Relaxed structures from a DFT study of Si on Al's site at the prismatic stacking fault on (11-20) in AlN (P63mc)

They can include metastable forms and reference structures, such as a clean host or a free molecule. Learned potentials proposed many of the starting structures, and made any amorphous part.

A guest at one site (Al119N120Si, charge +1), relaxed in r2SCAN:
240
Lattice="9.9579 0 0 0 10.7633 0 -2.4895 0 23.4933" pbc="T T T"
Si -0.006 0.898 0.718
N 3.098 0.897 0.718
Al 4.99 0.898 0.718
N 8.171 0.897 0.718
N 0.596 4.489 0.718
Al 2.498 4.488 0.718
N 5.568 4.485 0.718
Al 7.465 4.49 0.718
Al 0.001 6.287 0.718
N 3.083 6.278 0.718
Al 4.983 6.281 0.718
N 8.061 6.28 0.718
Al 7.481 9.85 0.718
Al 2.511 9.881 0.718
N 5.591 9.878 0.718
N 0.562 9.978 0.718
N 0.562 1.74 2.174
Al 2.511 1.788 2.26
N 5.591 1.789 2.261
Al 7.481 1.803 2.288
Al -0.004 3.599 2.257
N 3.076 3.577 2.268
Al 4.985 3.587 2.272
N 8.065 3.586 2.266
N 0.595 7.195 2.26
Al 2.498 7.177 2.27
N 5.571 7.18 2.269
Al 7.47 7.174 2.274
Al -0.004 8.977 2.289
N 3.076 8.977 2.261
Al 4.985 8.972 2.272
N 8.065 8.974 2.27
Al -0.003 0.878 3.828
N 3.078 0.902 3.811
Al 4.986 0.896 3.826
N 8.066 0.896 3.818
N 0.596 4.47 3.806
Al 2.499 4.485 3.827
N 5.573 4.483 3.818
Al 7.472 4.489 3.829
Al 0.008 6.278 3.821
N 3.082 6.279 3.818
Al 4.984 6.279 3.827
N 8.067 6.279 3.819
N 0.598 9.866 3.821
Al 2.499 9.866 3.83
N 5.57 9.867 3.821
Al 7.467 9.865 3.833
N 0.597 1.792 5.351
Al 2.5 1.799 5.379
N 5.574 1.791 5.372
Al 7.474 1.798 5.384
Al 0.005 3.587 5.377
N 3.086 3.591 5.374
Al 4.987 3.587 5.382
N 8.065 3.591 5.373
N 0.598 7.169 5.371
Al 2.498 7.176 5.381
N 5.576 7.172 5.375
Al 7.476 7.176 5.382
Al 0.008 8.962 5.385
N 3.086 8.972 5.374
Al 4.986 8.965 5.384
N 8.066 8.972 5.374
Al 0.009 0.887 6.925
N 3.086 0.906 6.924
Al 4.986 0.887 6.932
N 8.069 0.906 6.925
N 0.599 4.475 6.923
Al 2.498 4.495 6.933
N 5.578 4.476 6.928
Al 7.476 4.495 6.933
Al 0.008 6.267 6.931
N 3.088 6.287 6.928
Al 4.987 6.269 6.933
N 8.068 6.286 6.928
N 0.599 9.859 6.925
Al 2.498 9.876 6.932
N 5.578 9.859 6.928
Al 7.476 9.876 6.933
N 0.608 1.785 8.472
Al 2.501 1.816 8.489
N 5.587 1.784 8.478
Al 7.48 1.816 8.49
Al 0.011 3.566 8.489
N 3.097 3.597 8.479
Al 4.99 3.566 8.491
N 8.077 3.597 8.479
N 0.608 7.166 8.477
Al 2.501 7.197 8.491
N 5.587 7.167 8.48
Al 7.479 7.197 8.491
Al 0.011 8.948 8.49
Al 4.99 8.948 8.492
N 3.098 8.979 8.479
N 8.077 8.979 8.479
Al 0.02 0.895 10.007
Al 4.998 0.895 10.01
N 3.101 0.96 10.006
N 8.081 0.96 10.007
N 0.612 4.421 10.006
N 5.591 4.421 10.008
Al 2.509 4.487 10.01
Al 7.488 4.487 10.011
Al 0.019 6.276 10.01
N 3.102 6.341 10.008
Al 4.998 6.276 10.011
N 8.081 6.341 10.008
N 0.613 9.805 10.007
N 5.591 9.804 10.008
Al 2.509 9.87 10.01
Al 7.488 9.87 10.011
Al 2.509 0.895 11.814
Al 7.489 0.895 11.815
N 0.612 0.962 11.811
N 5.592 0.961 11.812
N 3.102 4.422 11.812
N 8.081 4.421 11.813
Al 0.02 4.487 11.814
Al 4.999 4.487 11.814
N 0.613 6.341 11.812
Al 2.509 6.276 11.814
N 5.592 6.341 11.812
Al 7.488 6.276 11.815
N 3.102 9.804 11.812
N 8.081 9.804 11.813
Al 0.02 9.87 11.813
Al 4.999 9.87 11.814
Al 0.013 1.816 13.333
N 3.099 1.785 13.341
Al 4.992 1.816 13.334
N 8.078 1.785 13.343
N 0.61 3.597 13.341
Al 2.502 3.566 13.333
N 5.589 3.597 13.342
Al 7.481 3.566 13.334
Al 0.013 7.197 13.333
N 3.099 7.167 13.341
Al 4.992 7.197 13.333
N 8.078 7.167 13.342
Al 2.502 8.948 13.333
Al 7.481 8.948 13.334
N 0.61 8.979 13.34
N 5.589 8.979 13.341
N 0.601 0.906 14.893
Al 2.5 0.887 14.892
N 5.581 0.905 14.894
Al 7.479 0.887 14.895
Al 0.011 4.495 14.892
N 3.091 4.477 14.892
Al 4.99 4.495 14.892
N 8.07 4.476 14.894
N 0.601 6.287 14.892
Al 2.5 6.269 14.891
N 5.581 6.287 14.892
Al 7.479 6.269 14.892
Al 0.011 9.876 14.891
N 3.091 9.859 14.892
Al 4.99 9.876 14.891
N 8.07 9.859 14.893
Al 0.012 1.797 16.443
N 3.09 1.791 16.448
Al 4.99 1.797 16.443
N 0.6 3.591 16.446
Al 2.501 3.585 16.442
N 5.58 3.591 16.447
Al 7.479 3.585 16.444
Al 0.011 7.178 16.442
N 3.09 7.173 16.446
Al 4.99 7.178 16.442
N 8.069 7.173 16.448
N 0.6 8.973 16.446
Al 2.501 8.967 16.441
N 5.58 8.973 16.446
Al 7.48 8.967 16.442
N 8.069 1.791 16.453
N 0.597 0.899 18.006
Al 2.498 0.896 17.995
N 5.579 0.899 18.005
Al 7.479 0.896 18.002
N -1.891 4.481 18.007
Al 0.01 4.486 17.995
N 3.088 4.483 18.002
Al 4.988 4.486 17.994
N 0.599 6.28 18.002
Al 2.499 6.277 17.994
N 5.578 6.28 18.002
Al 7.478 6.276 17.996
N -1.89 9.866 18.005
Al 0.01 9.867 17.995
N 3.088 9.866 18.002
Al 4.988 9.867 17.994
Al 4.984 1.796 19.546
Al 2.497 3.589 19.548
Al 0.009 7.174 19.548
Al 4.987 7.174 19.548
Al 2.497 8.967 19.546
Al 7.476 8.964 19.545
N -1.892 1.794 19.58
Al 0.01 1.797 19.551
N 3.085 1.793 19.559
N 0.597 3.589 19.556
N 5.575 3.588 19.558
Al 7.473 3.589 19.552
N -1.892 7.171 19.56
N 3.087 7.174 19.556
N 0.597 8.97 19.557
N 5.576 8.97 19.556
N 0.588 0.901 21.119
Al 2.497 0.897 21.104
N 5.577 0.895 21.112
Al 7.465 0.879 21.101
N -1.893 4.471 21.124
Al 0.009 4.484 21.103
N 3.083 4.484 21.112
Al 4.983 4.488 21.1
N 0.592 6.278 21.112
Al 2.494 6.28 21.103
N 5.577 6.278 21.111
Al 7.476 6.279 21.108
N -1.891 9.867 21.109
Al 0.01 9.865 21.1
N 3.081 9.868 21.108
Al 4.978 9.864 21.097
Al 4.992 1.803 22.642
Al 7.465 8.978 22.64
Al 0.022 1.787 22.669
N 3.102 1.789 22.669
N 0.587 3.577 22.662
Al 2.496 3.587 22.658
N 5.576 3.586 22.664
Al 7.464 3.599 22.672
N -1.894 7.195 22.67
Al 0.008 7.177 22.659
N 3.082 7.181 22.661
Al 4.981 7.174 22.656
N 0.587 8.977 22.669
Al 2.496 8.972 22.657
N 5.576 8.974 22.66
N -1.927 1.74 22.756

A guest at one site (Al119N120Si, charge +1), relaxed in r2SCAN:
240
Lattice="9.9579 0 0 0 10.7633 0 -2.4895 0 23.4933" pbc="T T T"
N 5.542 4.431 0.62
Al 0.007 0.9 0.719
N 3.087 0.901 0.716
Al 4.976 0.905 0.736
N 8.056 0.905 0.708
N 0.613 4.48 0.708
Al 2.503 4.494 0.735
Al 7.491 4.478 0.708
Al 0.007 6.278 0.719
N 3.087 6.277 0.713
Al 4.975 6.29 0.704
N 8.056 6.268 0.714
N 0.593 9.871 0.716
Al 2.492 9.865 0.721
N 5.574 9.886 0.706
Al 7.477 9.868 0.717
N 0.592 1.795 2.268
Al 2.489 1.792 2.279
N 5.578 1.794 2.268
Al 7.479 1.793 2.277
Al 0.008 3.588 2.273
N 3.088 3.586 2.265
Al 4.977 3.57 2.275
N 8.057 3.592 2.258
N 0.594 7.174 2.265
Al 2.494 7.179 2.276
N 5.575 7.162 2.253
Al 7.478 7.175 2.274
Al 0.005 8.97 2.274
N 3.088 8.969 2.266
Al 4.987 8.97 2.268
N 8.061 8.969 2.265
Al 0.008 0.894 3.831
N 3.087 0.898 3.82
Al 4.987 0.891 3.832
N 8.066 0.898 3.819
N 0.596 4.483 3.817
Al 2.495 4.488 3.831
N 5.577 4.484 3.797
Al 7.479 4.489 3.826
Al 0.008 6.279 3.829
N 3.086 6.28 3.819
Al 4.984 6.279 3.824
N 8.066 6.281 3.82
N 0.598 9.864 3.82
Al 2.498 9.866 3.829
N 5.577 9.861 3.816
Al 7.477 9.866 3.828
N 0.599 1.791 5.376
Al 2.499 1.796 5.383
N 5.578 1.791 5.373
Al 7.479 1.796 5.382
Al 0.009 3.585 5.381
N 3.09 3.591 5.373
Al 4.99 3.585 5.375
N 8.066 3.591 5.372
N 0.599 7.172 5.376
Al 2.499 7.179 5.383
N 5.578 7.171 5.371
Al 7.479 7.179 5.382
Al 0.01 8.967 5.382
N 3.089 8.972 5.376
Al 4.989 8.966 5.381
N 8.068 8.972 5.376
Al 0.01 0.887 6.933
N 3.091 0.905 6.929
Al 4.989 0.887 6.932
N 8.069 0.906 6.929
N 0.601 4.476 6.928
Al 2.5 4.495 6.932
N 5.58 4.477 6.922
Al 7.479 4.495 6.931
Al 0.01 6.269 6.932
N 3.09 6.287 6.929
Al 4.989 6.269 6.93
N 8.069 6.287 6.929
N 0.601 9.858 6.93
Al 2.499 9.876 6.933
N 5.58 9.858 6.928
Al 7.479 9.876 6.932
N 0.61 1.785 8.481
Al 2.502 1.816 8.491
N 5.589 1.785 8.48
Al 7.481 1.816 8.49
Al 0.013 3.566 8.49
N 3.099 3.597 8.48
Al 4.992 3.567 8.488
N 8.078 3.597 8.479
N 0.61 7.166 8.481
Al 2.502 7.197 8.491
N 5.589 7.166 8.479
Al 7.481 7.197 8.49
Al 0.013 8.948 8.491
Al 4.992 8.948 8.49
N 3.099 8.979 8.481
N 8.078 8.979 8.481
Al 0.02 0.895 10.01
Al 4.999 0.895 10.009
N 3.103 0.96 10.01
N 8.082 0.96 10.009
N 0.613 4.422 10.01
N 5.592 4.422 10.008
Al 2.51 4.487 10.01
Al 7.489 4.488 10.009
Al 0.02 6.276 10.01
N 3.103 6.341 10.01
Al 4.999 6.276 10.009
N 8.082 6.341 10.009
N 0.613 9.804 10.01
N 5.592 9.804 10.009
Al 2.51 9.869 10.01
Al 7.489 9.869 10.01
Al 2.51 0.895 11.814
Al 7.489 0.895 11.813
N 0.613 0.96 11.814
N 5.592 0.961 11.814
N 3.103 4.422 11.816
N 8.082 4.422 11.814
Al 0.02 4.487 11.814
Al 4.999 4.488 11.813
N 0.613 6.341 11.814
Al 2.51 6.276 11.814
N 5.592 6.342 11.813
Al 7.489 6.276 11.813
N 3.103 9.804 11.815
N 8.082 9.804 11.814
Al 0.02 9.869 11.814
Al 4.999 9.87 11.813
Al 0.013 1.816 13.333
N 3.099 1.785 13.344
Al 4.992 1.816 13.333
N 8.078 1.785 13.343
N 0.61 3.597 13.344
Al 2.502 3.567 13.336
N 5.588 3.598 13.344
Al 7.481 3.566 13.333
Al 0.013 7.197 13.333
N 3.099 7.166 13.344
Al 4.992 7.197 13.333
N 8.078 7.166 13.343
Al 2.502 8.948 13.334
Al 7.481 8.948 13.333
N 0.61 8.979 13.343
N 5.589 8.979 13.342
N 0.601 0.905 14.894
Al 2.5 0.887 14.892
N 5.58 0.906 14.894
Al 7.479 0.887 14.89
Al 0.01 4.495 14.892
N 3.09 4.477 14.901
Al 4.989 4.495 14.892
N 8.069 4.476 14.895
N 0.601 6.287 14.895
Al 2.499 6.269 14.893
N 5.58 6.287 14.894
Al 7.478 6.269 14.891
Al 0.01 9.876 14.891
N 3.09 9.858 14.896
Al 4.989 9.876 14.891
N 8.069 9.859 14.894
Al 0.01 1.796 16.441
Al 4.989 1.796 16.442
N 8.068 1.792 16.447
Al 2.501 3.586 16.449
Al 7.478 3.585 16.442
Al 0.01 7.179 16.441
Al 4.99 7.179 16.442
N 8.068 7.172 16.447
N 0.6 8.972 16.448
Al 2.499 8.966 16.443
N 5.578 8.972 16.447
Al 7.479 8.967 16.441
N 3.089 1.792 16.451
N 0.601 3.591 16.451
N 5.576 3.591 16.452
N 3.089 7.171 16.452
N 0.598 0.898 18.004
Al 2.497 0.891 17.992
N 5.576 0.898 18.004
Al 7.476 0.894 17.993
N -1.894 4.483 18.006
Al 0.005 4.488 17.993
N 3.088 4.484 18.027
Al 4.99 4.489 17.998
N 0.597 6.28 18.005
Al 2.495 6.279 17.999
N 5.576 6.281 18.003
Al 7.476 6.279 17.995
N -1.892 9.864 18.003
Al 0.008 9.866 17.995
N 3.088 9.861 18.007
Al 4.988 9.866 17.995
Al -0.001 1.792 19.544
Al 4.989 1.793 19.547
Al 2.487 3.57 19.548
Al 0.004 7.179 19.548
Al 4.989 7.175 19.55
Al 7.474 8.97 19.55
N -1.898 1.795 19.555
N 3.088 1.794 19.556
N 0.598 3.586 19.558
N 5.568 3.592 19.565
Al 7.476 3.588 19.551
N -1.895 7.174 19.558
N 3.086 7.162 19.571
N 0.599 8.97 19.558
Al 2.498 8.97 19.556
N 5.572 8.969 19.559
N 0.598 0.901 21.107
Al 2.486 0.905 21.087
N 5.566 0.905 21.116
Al 7.475 0.9 21.104
N -1.877 4.48 21.115
Al 0.014 4.494 21.089
Al 5.001 4.478 21.116
N 0.597 6.277 21.111
Al 2.486 6.29 21.119
N 5.566 6.268 21.109
Al 7.475 6.278 21.105
N -1.897 9.871 21.107
Al 0.002 9.865 21.103
N 3.085 9.886 21.117
Al 4.988 9.868 21.106
N 3.052 4.431 21.203
N -1.877 1.805 22.658
Al 0.013 1.778 22.658
Al 5.001 1.809 22.658
N 3.052 1.906 22.658
N 0.703 3.588 22.658
Si 2.484 3.589 22.658
N 5.588 3.588 22.658
Al 7.479 3.589 22.658
N -1.9 7.176 22.658
Al -0.003 7.181 22.658
N 3.086 7.18 22.658
Al 4.988 7.179 22.658
N 0.593 8.971 22.658
Al 2.491 8.978 22.658
N 5.573 8.969 22.658
Al 7.473 8.972 22.658
